Relaxed structures from a DFT study of these cases:
- tetrakis(dimethylamido)hafnium adsorbed on a full inhibitor layer of butanethiol (bound by BuSH → C4H9S* + ½ H2; 5.4 per nm²) on bare Pt(111)
- the reaction Hf(NMe2)4 → C8H23HfN4* + H* (by C-H scission; Hf(NMe2)4 = tetrakis(dimethylamido)hafnium) at a full inhibitor layer of butanethiol (bound by BuSH → C4H9S* + ½ H2; 5.4 per nm²) on bare Pt(111)
- the reaction [C4H9S]* + Hf(NMe2)4 → NMe2* + [C4H9S]Hf(NMe2)3 (Hf(NMe2)4 = tetrakis(dimethylamido)hafnium) at a full inhibitor layer of butanethiol (bound by BuSH → C4H9S* + ½ H2; 5.4 per nm²) on bare Pt(111)
- the reaction Hf(NMe2)4 → Hf(NMe2)3* + NMe2* (Hf(NMe2)4 = tetrakis(dimethylamido)hafnium) at a full inhibitor layer of butanethiol (bound by BuSH → C4H9S* + ½ H2; 5.4 per nm²) on bare Pt(111)
- tetrakis(dimethylamido)hafnium adsorbed on a full inhibitor layer of butanethiol (bound by BuSH → C4H9S* + ½ H2; 5.4 per nm²), less one molecule per cell, on bare Pt(111)
- the reaction Hf(NMe2)4 → C8H23HfN4* + H* (by C-H scission; Hf(NMe2)4 = tetrakis(dimethylamido)hafnium) at a full inhibitor layer of butanethiol (bound by BuSH → C4H9S* + ½ H2; 5.4 per nm²), less one molecule per cell, on bare Pt(111)
- the reaction Hf(NMe2)4 → Hf(NMe2)3* + NMe2* (Hf(NMe2)4 = tetrakis(dimethylamido)hafnium) at a full inhibitor layer of butanethiol (bound by BuSH → C4H9S* + ½ H2; 5.4 per nm²), less one molecule per cell, on bare Pt(111)
- the reaction [C4H9S]* + Hf(NMe2)4 → NMe2* + [C4H9S]Hf(NMe2)3 (Hf(NMe2)4 = tetrakis(dimethylamido)hafnium) at a full inhibitor layer of butanethiol (bound by BuSH → C4H9S* + ½ H2; 5.4 per nm²), less one molecule per cell, on bare Pt(111)

They can include metastable forms and reference structures, such as a clean host or a free molecule. Learned potentials proposed many of the starting structures, and made any amorphous part.

A slab (C40H96HfN4Pt100S8, net moment 0.7 μB), relaxed in r2SCAN+rVV10 with the first 50 atoms held:
249
Lattice="13.878 0 0 -6.939 12.0187 0 0 0 32.5" pbc="T T F"
Pt 0 1.602 6
Pt 2.776 1.602 6
Pt 5.551 1.602 6
Pt 8.327 1.602 6
Pt 11.102 1.602 6
Pt -1.388 4.006 6
Pt 1.388 4.006 6
Pt 4.163 4.006 6
Pt 6.939 4.006 6
Pt 9.715 4.006 6
Pt -2.776 6.41 6
Pt 0 6.41 6
Pt 2.776 6.41 6
Pt 5.551 6.41 6
Pt 8.327 6.41 6
Pt -4.163 8.814 6
Pt -1.388 8.814 6
Pt 1.388 8.814 6
Pt 4.163 8.814 6
Pt 6.939 8.814 6
Pt -5.551 11.217 6
Pt -2.776 11.217 6
Pt 0 11.217 6
Pt 2.776 11.217 6
Pt 5.551 11.217 6
Pt 1.388 0.801 8.266
Pt 4.163 0.801 8.266
Pt 6.939 0.801 8.266
Pt 9.715 0.801 8.266
Pt 12.49 0.801 8.266
Pt 0 3.205 8.266
Pt 2.776 3.205 8.266
Pt 5.551 3.205 8.266
Pt 8.327 3.205 8.266
Pt 11.102 3.205 8.266
Pt -1.388 5.609 8.266
Pt 1.388 5.609 8.266
Pt 4.163 5.609 8.266
Pt 6.939 5.609 8.266
Pt 9.715 5.609 8.266
Pt -2.776 8.012 8.266
Pt 0 8.012 8.266
Pt 2.776 8.012 8.266
Pt 5.551 8.012 8.266
Pt 8.327 8.012 8.266
Pt -4.163 10.416 8.266
Pt -1.388 10.416 8.266
Pt 1.388 10.416 8.266
Pt 4.163 10.416 8.266
Pt 6.939 10.416 8.266
Pt 4.142 2.388 10.469
Pt 7.006 2.41 10.541
Pt 12.503 2.378 10.477
Pt -2.768 4.815 10.503
Pt 0.039 4.795 10.469
Pt 2.777 4.83 10.508
Pt 5.567 4.807 10.493
Pt 8.344 4.773 10.49
Pt -4.151 7.225 10.498
Pt 1.446 7.241 10.517
Pt 6.89 7.215 10.503
Pt 0.017 9.575 10.49
Pt 8.319 9.578 10.507
Pt -4.163 12.006 10.503
Pt -1.403 11.984 10.459
Pt 1.432 12.015 10.487
Pt 6.918 11.988 10.489
Pt 1.411 2.4 10.64
Pt 9.756 2.417 10.627
Pt -1.422 7.223 10.552
Pt 4.174 11.981 10.553
Pt 4.172 7.197 10.708
Pt -2.783 9.609 10.676
Pt 2.806 9.609 10.664
Pt 5.556 9.583 10.671
Pt 8.315 6.363 12.619
Pt 5.557 1.591 12.661
Pt 4.158 3.942 12.683
Pt -1.327 4.01 12.692
Pt 0.034 6.393 12.675
Pt -5.56 11.184 12.69
Pt -0.027 11.227 12.654
Pt 0.033 1.59 12.78
Pt 11.077 1.686 12.83
Pt 2.771 1.58 12.935
Pt 8.293 1.585 12.895
Pt 1.405 3.925 12.927
Pt 6.95 3.929 12.854
Pt 9.735 4.009 12.918
Pt -2.664 6.43 12.861
Pt 6.927 8.747 12.938
Pt -4.107 8.826 12.919
Pt -1.375 8.846 12.944
Pt 1.423 8.796 12.93
Pt 5.586 11.062 12.915
Pt -2.775 11.195 12.922
Pt 2.795 11.174 12.924
Pt 2.814 6.388 12.962
Pt 5.53 6.367 12.972
Pt 4.156 8.763 13.122
S 12.531 0.775 14.433
S 8.631 0.205 14.671
S 3.428 0.345 14.749
S 6.028 4.899 14.684
S 1.729 5.338 14.694
S 10.292 5.384 14.661
S 8.383 8.373 14.653
H 4.157 8.783 14.663
S 0.031 9.133 14.713
H 5.714 1.04 15.193
H 3.578 3.96 15.423
H -0.426 6.875 15.481
H -5.792 10.651 15.458
H 10.029 1.977 15.585
H 11.519 3.527 15.605
H -1.37 4.991 15.596
H 0.682 0.87 15.741
C 4.771 1.123 15.742
H -0.193 2.41 15.744
H 7.806 6.216 15.695
H 4.519 2.185 15.817
C -2.369 4.6 15.808
C -0.302 1.33 15.877
C 2.947 4.699 15.915
C 8.272 9.685 15.931
C 9.475 1.142 16.014
H 7.963 4.483 15.986
C 7.258 5.317 15.973
C -0.175 7.816 15.966
H 3.573 5.562 16.164
H 0.807 7.711 16.441
H -4.611 9.703 16.386
H 10.176 0.438 16.468
H 6.214 9.545 16.472
H 7.858 2.433 16.617
H -2.222 7.992 16.601
H 1.317 10.422 16.805
H 1.767 3.196 16.895
C 7.18 9.288 16.919
H 3.852 10.301 16.887
C 8.407 1.569 17.011
H 7.179 8.199 17.041
C -1.228 8.275 16.967
H 3.232 8.66 17.05
H -1.229 9.371 17.02
H -1.667 11.488 17.026
C 4.852 0.479 17.118
H 7.674 0.763 17.102
C 2.247 4.148 17.144
C 12.917 0.96 17.185
H 11.926 1.42 17.238
C 11.038 4.914 17.221
H 5.843 6.319 17.239
H 5.809 11.897 17.223
H 9.999 4.581 17.328
C 6.541 5.472 17.3
H 1.44 4.831 17.447
H -2.861 5.999 17.367
H 5.927 4.586 17.5
H -4.047 11.661 17.451
C 3.568 9.536 17.618
H 5.571 1.063 17.707
H 2.985 1.364 17.697
C 3.525 0.428 17.872
C 1.405 10.442 17.889
H 4.002 3.262 18.039
H 11.861 3.169 18.122
H -0.937 4.539 18.153
H 8.221 6.481 18.191
H 4.456 9.266 18.191
H 7.488 11.01 18.17
H 0.856 0.939 18.333
H 0.044 2.48 18.321
C 3.212 3.97 18.316
C -1.985 4.246 18.288
H -0.875 6.643 18.336
C 7.341 9.937 18.295
C -0.133 1.404 18.382
C 8.966 1.87 18.397
H 9.614 2.75 18.354
C -0.975 7.732 18.368
H 3.724 4.921 18.494
C 7.512 5.688 18.455
N 2.516 10.022 18.512
H 0.582 10.833 18.478
H 8.115 4.786 18.595
H -4.434 9.493 18.58
H 9.605 1.034 18.71
H -0.005 8.114 18.716
H 6.411 9.819 18.864
H 7.146 2.831 19.1
H 2.069 6.449 19.124
H -3.03 7.682 19.052
C -5.381 9.376 19.108
C -2.076 8.131 19.337
H 8.361 8.313 19.314
H -2.218 9.215 19.331
C 3.711 0.208 19.364
C 7.865 2.076 19.43
H 3.493 7.453 19.408
H 2.121 2.498 19.481
H 7.312 1.146 19.591
C 2.526 3.503 19.593
H 6.218 6.964 19.625
H -2.709 11.285 19.559
C 13.068 1.055 19.695
C -2.433 4.546 19.712
C 6.787 6.038 19.746
H 5.943 11.999 19.749
H 4.306 1.013 19.807
H 12.1 1.558 19.783
H 2.755 0.168 19.893
H 1.692 4.163 19.854
H 10.413 4.22 19.874
H -2.392 5.614 19.928
C 2.687 6.902 19.913
H 6.079 5.25 20.022
H -5.282 9.891 20.068
H 8.268 2.397 20.395
H 3.218 3.488 20.439
H -1.803 4.032 20.442
H -1.858 7.831 20.365
H -0.226 9.804 20.39
H 3.162 6.09 20.48
H -0.205 1.341 20.56
H 7.477 6.178 20.582
Hf 2.501 9.686 20.623
H -0.677 11.479 20.744
H 0.193 6.543 20.764
N 1.907 7.774 20.768
C -0.199 10.582 21.163
C 0.864 7.062 21.465
H 4.852 7.731 21.507
H 6.234 8.841 21.476
N 4.333 9.766 21.478
N 1.164 10.842 21.594
H 4.149 11.862 21.661
H 5.798 11.261 21.791
C 5.219 8.691 21.873
H -0.828 10.226 21.992
C 4.756 11.033 22.046
H 1.282 6.301 22.138
H 0.265 7.75 22.065
H 7.738 0.77 22.321
C 1.215 11.826 22.65
H 5.303 8.622 22.968
H 2.242 11.994 22.975
H 4.676 11.035 23.143
H 0.635 11.501 23.524

A slab (C32H72Pt100S8), relaxed in r2SCAN+rVV10 with the first 50 atoms held:
212
Lattice="13.878 0 0 -6.939 12.0187 0 0 0 27.5" pbc="T T F"
Pt 0 1.602 6
Pt 2.776 1.602 6
Pt 5.551 1.602 6
Pt 8.327 1.602 6
Pt 11.102 1.602 6
Pt -1.388 4.006 6
Pt 1.388 4.006 6
Pt 4.163 4.006 6
Pt 6.939 4.006 6
Pt 9.715 4.006 6
Pt -2.776 6.41 6
Pt 0 6.41 6
Pt 2.776 6.41 6
Pt 5.551 6.41 6
Pt 8.327 6.41 6
Pt -4.163 8.814 6
Pt -1.388 8.814 6
Pt 1.388 8.814 6
Pt 4.163 8.814 6
Pt 6.939 8.814 6
Pt -5.551 11.217 6
Pt -2.776 11.217 6
Pt 0 11.217 6
Pt 2.776 11.217 6
Pt 5.551 11.217 6
Pt 1.388 0.801 8.266
Pt 4.163 0.801 8.266
Pt 6.939 0.801 8.266
Pt 9.715 0.801 8.266
Pt 12.49 0.801 8.266
Pt 0 3.205 8.266
Pt 2.776 3.205 8.266
Pt 5.551 3.205 8.266
Pt 8.327 3.205 8.266
Pt 11.102 3.205 8.266
Pt -1.388 5.609 8.266
Pt 1.388 5.609 8.266
Pt 4.163 5.609 8.266
Pt 6.939 5.609 8.266
Pt 9.715 5.609 8.266
Pt -2.776 8.012 8.266
Pt 0 8.012 8.266
Pt 2.776 8.012 8.266
Pt 5.551 8.012 8.266
Pt 8.327 8.012 8.266
Pt -4.163 10.416 8.266
Pt -1.388 10.416 8.266
Pt 1.388 10.416 8.266
Pt 4.163 10.416 8.266
Pt 6.939 10.416 8.266
Pt 2.796 0.036 10.49
Pt 4.194 2.407 10.479
Pt 12.478 2.38 10.461
Pt 0.031 4.787 10.464
Pt 5.569 4.822 10.507
Pt 8.33 4.767 10.505
Pt 11.089 4.803 10.498
Pt 2.791 4.867 10.508
Pt -4.168 7.234 10.48
Pt -1.422 7.203 10.503
Pt 1.429 7.248 10.503
Pt 6.874 7.22 10.502
Pt 0.012 9.609 10.491
Pt 8.297 9.593 10.507
Pt -1.343 11.985 10.544
Pt 6.916 12.011 10.456
Pt 1.46 2.448 10.591
Pt 7.012 2.398 10.586
Pt 5.552 9.599 10.621
Pt -2.829 9.663 10.601
Pt 2.8 9.668 10.601
Pt 1.428 12.004 10.613
Pt 4.119 11.998 10.567
Pt 9.734 2.408 10.656
Pt 4.158 7.242 10.719
Pt 8.277 6.385 12.617
Pt 0.014 1.619 12.703
Pt 5.538 1.636 12.722
Pt -1.343 4.01 12.703
Pt 4.145 3.99 12.697
Pt -0.057 6.358 12.701
Pt 1.353 8.63 12.736
Pt -5.559 11.242 12.665
Pt 11.105 1.676 12.822
Pt -2.747 6.455 12.81
Pt -1.41 8.785 12.752
Pt -0.163 11.236 12.819
Pt 5.608 11.164 12.771
Pt 2.757 1.642 12.912
Pt 1.377 3.962 12.906
Pt 6.934 3.958 12.897
Pt 9.751 3.989 12.932
Pt -4.154 8.847 12.871
Pt 6.844 8.811 12.934
Pt -2.849 11.188 12.942
Pt 8.327 1.556 12.964
Pt 2.837 6.422 12.97
Pt 5.503 6.44 12.987
Pt 4.023 9 13.003
S 1.02 10.064 14.349
S 11.79 0.314 14.492
S 10.225 5.446 14.633
S 8.336 8.451 14.615
Pt 2.953 11.156 14.56
S 3.293 0.358 14.715
S 5.972 4.981 14.704
S 1.658 5.41 14.655
S 8.492 0.916 15.144
H 0.517 1.362 15.094
H 5.585 0.958 15.289
H -1.33 5.192 15.319
H -6.132 10.626 15.522
H 10.393 2.29 15.688
H 2.926 3.628 15.696
H 7.493 6.542 15.702
C 4.636 0.93 15.83
C -2.294 5.064 15.817
H -0.352 8.75 15.789
H -0.426 2.584 15.92
H 8.053 4.893 15.865
C 8.247 9.744 15.924
C -0.055 1.557 16.013
H 8.861 3.078 16.013
C 2.733 4.667 15.969
H 3.68 5.21 15.952
C 7.179 5.534 15.969
C 0.481 9.432 15.981
C 12.661 0.591 16.085
H 4.382 1.949 16.139
C 9.407 2.139 16.131
H 11.48 4.024 16.132
H 1.901 7.831 16.197
H -4.599 10.011 16.162
H 6.035 11.602 16.369
H 2.553 9.432 16.463
H 0.128 10.315 16.521
H -2.481 7.055 16.594
H -2.12 10.966 16.625
C 1.681 8.795 16.668
H 11.875 0.908 16.772
H 6.517 8.82 16.808
C -2.486 6.028 16.981
C -2.276 11.984 17.006
H 1.73 2.092 17.058
C 7.537 9.096 17.106
H 1.3 0.409 17.216
C 0.88 1.42 17.212
H 1.063 4.27 17.269
C 2.006 4.827 17.291
H 8.052 8.156 17.339
C 6.628 5.47 17.381
H 1.728 5.88 17.412
H 10.398 5.873 17.42
H 6.72 0.259 17.538
H 5.48 3.646 17.453
H 5.713 6.071 17.466
H -3.257 11.981 17.498
C 9.467 1.707 17.587
H 7.206 3.41 17.564
H -0.445 6.12 17.614
H 9.928 0.713 17.659
C 6.389 4.057 17.903
C 5.741 0.303 18.028
H 8.451 1.594 17.979
H 7.369 5.962 18.027
H 11.255 2.805 18.067
C -1.417 5.883 18.055
C 1.539 8.66 18.179
H 6.916 10.854 18.191
H 9.773 3.696 18.346
H 5.614 1.34 18.356
C 10.233 2.705 18.45
H 3.093 3.345 18.43
H -1.36 4.837 18.378
H 3.287 7.386 18.412
H 0.789 7.904 18.436
C 7.493 9.944 18.372
C 2.836 4.409 18.498
H 3.786 4.951 18.472
C 0.222 1.716 18.553
H -0.204 2.723 18.567
H 3.608 9.106 18.606
H 1.175 9.607 18.593
H -5.37 10.273 18.628
H 13.288 1.016 18.769
C 2.881 8.317 18.817
H -1.113 10.347 18.918
H -1.741 7.827 18.959
C -1.233 11.388 19.229
C -1.681 6.777 19.258
H 5.878 8.831 19.294
H 0.939 1.647 19.374
C 6.307 4.013 19.424
C 6.883 9.182 19.541
H -2.63 6.517 19.735
H 6.073 3.013 19.795
C 2.122 4.697 19.813
H 5.541 4.694 19.802
H 7.483 8.303 19.791
H -2.187 11.464 19.758
C 10.273 2.303 19.917
H 1.171 4.163 19.87
H 7.26 4.317 19.866
H 1.907 5.764 19.907
H 2.808 8.21 19.901
H -0.437 11.615 19.942
H 10.744 1.324 20.042
H -0.894 6.688 20.01
H 9.263 2.238 20.33
H 6.809 9.805 20.435
H 10.835 3.023 20.514
H 2.726 4.399 20.672

A slab (C40H96HfN4Pt100S8), relaxed in r2SCAN+rVV10 with the first 50 atoms held:
249
Lattice="13.878 0 0 -6.939 12.0187 0 0 0 32.5" pbc="T T F"
Pt 0 1.602 6
Pt 2.776 1.602 6
Pt 5.551 1.602 6
Pt 8.327 1.602 6
Pt 11.102 1.602 6
Pt -1.388 4.006 6
Pt 1.388 4.006 6
Pt 4.163 4.006 6
Pt 6.939 4.006 6
Pt 9.715 4.006 6
Pt -2.776 6.41 6
Pt 0 6.41 6
Pt 2.776 6.41 6
Pt 5.551 6.41 6
Pt 8.327 6.41 6
Pt -4.163 8.814 6
Pt -1.388 8.814 6
Pt 1.388 8.814 6
Pt 4.163 8.814 6
Pt 6.939 8.814 6
Pt -5.551 11.217 6
Pt -2.776 11.217 6
Pt 0 11.217 6
Pt 2.776 11.217 6
Pt 5.551 11.217 6
Pt 1.388 0.801 8.266
Pt 4.163 0.801 8.266
Pt 6.939 0.801 8.266
Pt 9.715 0.801 8.266
Pt 12.49 0.801 8.266
Pt 0 3.205 8.266
Pt 2.776 3.205 8.266
Pt 5.551 3.205 8.266
Pt 8.327 3.205 8.266
Pt 11.102 3.205 8.266
Pt -1.388 5.609 8.266
Pt 1.388 5.609 8.266
Pt 4.163 5.609 8.266
Pt 6.939 5.609 8.266
Pt 9.715 5.609 8.266
Pt -2.776 8.012 8.266
Pt 0 8.012 8.266
Pt 2.776 8.012 8.266
Pt 5.551 8.012 8.266
Pt 8.327 8.012 8.266
Pt -4.163 10.416 8.266
Pt -1.388 10.416 8.266
Pt 1.388 10.416 8.266
Pt 4.163 10.416 8.266
Pt 6.939 10.416 8.266
Pt 2.795 0.026 10.494
Pt 4.193 2.386 10.483
Pt 12.463 2.359 10.475
Pt 0.038 4.778 10.468
Pt 5.558 4.81 10.504
Pt 8.321 4.75 10.495
Pt 11.093 4.783 10.493
Pt 2.785 4.856 10.5
Pt -4.153 7.217 10.471
Pt -1.41 7.182 10.49
Pt 6.884 7.21 10.5
Pt 1.43 7.275 10.525
Pt 0.023 9.613 10.483
Pt 8.307 9.591 10.494
Pt -1.327 11.974 10.544
Pt 6.905 11.995 10.469
Pt 1.454 2.431 10.597
Pt 7 2.382 10.588
Pt 9.718 2.399 10.635
Pt 5.555 9.603 10.645
Pt -2.821 9.658 10.586
Pt 2.813 9.663 10.616
Pt 1.44 11.991 10.613
Pt 4.117 11.981 10.564
Pt 4.164 7.249 10.72
Pt 8.308 6.343 12.602
Pt -0.018 1.573 12.715
Pt 5.539 1.594 12.742
Pt 4.132 3.947 12.697
Pt -1.337 3.965 12.685
Pt -0.021 6.366 12.701
Pt -1.385 8.759 12.71
Pt -5.559 11.218 12.67
Pt 11.017 1.599 12.825
Pt -2.706 6.407 12.8
Pt 1.382 8.739 12.788
Pt -4.11 8.804 12.832
Pt -0.112 11.192 12.848
Pt 5.54 11.198 12.836
Pt 2.736 1.585 12.915
Pt 1.381 3.898 12.916
Pt 6.918 3.936 12.896
Pt 9.744 3.962 12.911
Pt 2.807 6.396 12.895
Pt 6.892 8.837 12.875
Pt -2.811 11.152 12.93
Pt 8.294 1.516 12.961
Pt 5.526 6.399 12.955
Pt 4.106 8.868 13.045
S 8.374 8.327 14.541
S 11.584 0.321 14.575
S 1.611 5.429 14.601
S 10.331 5.371 14.641
S 0.835 9.979 14.595
S 3.376 0.32 14.707
S 5.966 4.97 14.711
N 3.923 9.273 15.126
S 8.348 0.949 15.175
H -1.229 4.915 15.235
H 5.862 10.096 15.233
H -0.914 2.065 15.304
H 2.3 7.941 15.336
H -1.15 8.92 15.334
Pt 2.817 11.083 15.333
H 0.499 0.098 15.546
H 5.623 0.875 15.485
H 8.757 3.225 15.548
H 7.846 6.28 15.455
H -5.369 10.538 15.526
H 4.479 2.204 15.707
H 11.549 3.622 15.729
C -2.197 4.702 15.697
H 3.889 7.262 15.67
H 0.26 7.918 15.676
H 5.747 8.393 15.682
C 5.245 9.364 15.739
C 4.615 1.123 15.819
C 12.59 1.184 15.832
C 3.26 8.145 15.792
C -0.145 8.93 15.773
H 3.674 5.447 15.889
C 7.237 5.507 15.913
C -5.368 9.523 15.916
H 1.94 2.031 16.038
H 10.168 2.303 16.004
H 2.86 3.896 16.001
C 2.707 4.972 16.034
C 9.084 2.339 16.089
H 7.87 4.636 16.066
H -3.279 9.763 16.258
C -0.165 0.347 16.38
H 0.604 3.058 16.494
H 7.611 9.363 16.52
H 11.898 1.481 16.627
H -3.887 8.174 16.706
C -4.119 9.248 16.735
H 5.15 9.643 16.802
H 6.385 11.44 16.799
C 1.306 2.317 16.88
H 3.132 8.361 16.859
H -1.976 6.352 17.035
C -2.342 5.327 17.074
H 6.016 6.829 17.092
C 4.303 0.651 17.238
H 0.961 5 17.229
C 6.671 5.966 17.242
H 1.803 6.514 17.224
C -0.154 9.41 17.21
H 3.238 0.407 17.297
C 1.96 5.431 17.279
H 10.472 5.398 17.327
H -0.625 10.395 17.259
C 0.595 1.113 17.444
H -2.113 11.731 17.446
H 7.504 2.209 17.505
C 8.595 2.287 17.52
H 1.917 2.796 17.643
H 4.962 4.712 17.575
H -1.887 8.244 17.614
H 0.876 9.527 17.575
H 6.483 3.925 17.835
H 7.52 6.331 17.836
H 1.316 0.443 17.921
H 8.941 1.353 17.981
H 4.175 2.632 18.008
H -0.545 4.575 17.989
C 5.952 4.863 18.009
H -1.887 3.485 18.076
H 8.628 4.376 18.053
H -0.394 7.453 18.063
C -0.918 8.416 18.087
H 7.099 0.052 18.231
H -0.096 1.425 18.23
C -1.62 4.543 18.163
C -4.301 9.694 18.188
H -4.861 10.634 18.208
Hf 3.24 11.021 18.155
C 4.607 1.678 18.318
H 5.682 1.854 18.387
C 9.023 3.429 18.428
H 10.106 3.523 18.388
H 4.483 7.42 18.391
H 5.543 8.815 18.494
H 3.123 4.122 18.553
C 2.599 5.077 18.622
H 7.879 8.409 18.63
H -3.331 9.92 18.633
H 3.369 5.81 18.862
H 6.426 10.528 18.924
H 2.062 7.656 19.046
C 4.68 8.341 18.953
C 8.861 8.656 19.042
N 3.513 9.192 18.976
N 4.85 11.94 19.014
H -4.442 7.725 19.083
H 10.741 1.735 19.242
C 0.419 11.983 19.285
C 5.851 5.102 19.509
C -1.166 8.827 19.534
N 1.787 11.556 19.455
H 2.962 1.18 19.636
H 12.458 1.836 19.613
H 0.932 4.137 19.636
C -1.921 5.051 19.566
H -1.604 9.823 19.595
C 5.99 11.259 19.607
C 11.572 1.191 19.687
C 4.051 1.275 19.676
H 10.88 5.106 19.744
H -1.515 6.052 19.711
C 2.438 8.489 19.653
H 7.188 0.939 19.757
C 1.598 4.993 19.767
H 0.969 5.886 19.825
H 5.231 5.961 19.752
H 1.61 9.16 19.848
H -0.272 11.273 19.753
H 6.785 11.975 19.846
H 7.504 3.102 19.944
C 8.586 3.22 19.872
H 6.838 5.285 19.939
H 4.45 0.308 19.997
H 5.418 4.237 20.019
H -1.87 8.142 20.01
H 4.967 8.058 19.975
H -0.256 8.829 20.134
H -5.166 9.007 20.066
H 9.043 2.325 20.296
H -1.486 4.407 20.334
H 4.295 2.008 20.449
H 8.867 4.067 20.502
H 5.726 10.737 20.539
H 2.784 8.067 20.609
H 2.106 4.877 20.727
H 11.358 1.065 20.759
C 2.111 11.46 20.871
H 3.13 11.096 21.02
H 8.952 0.414 21.371
H 1.429 10.765 21.382
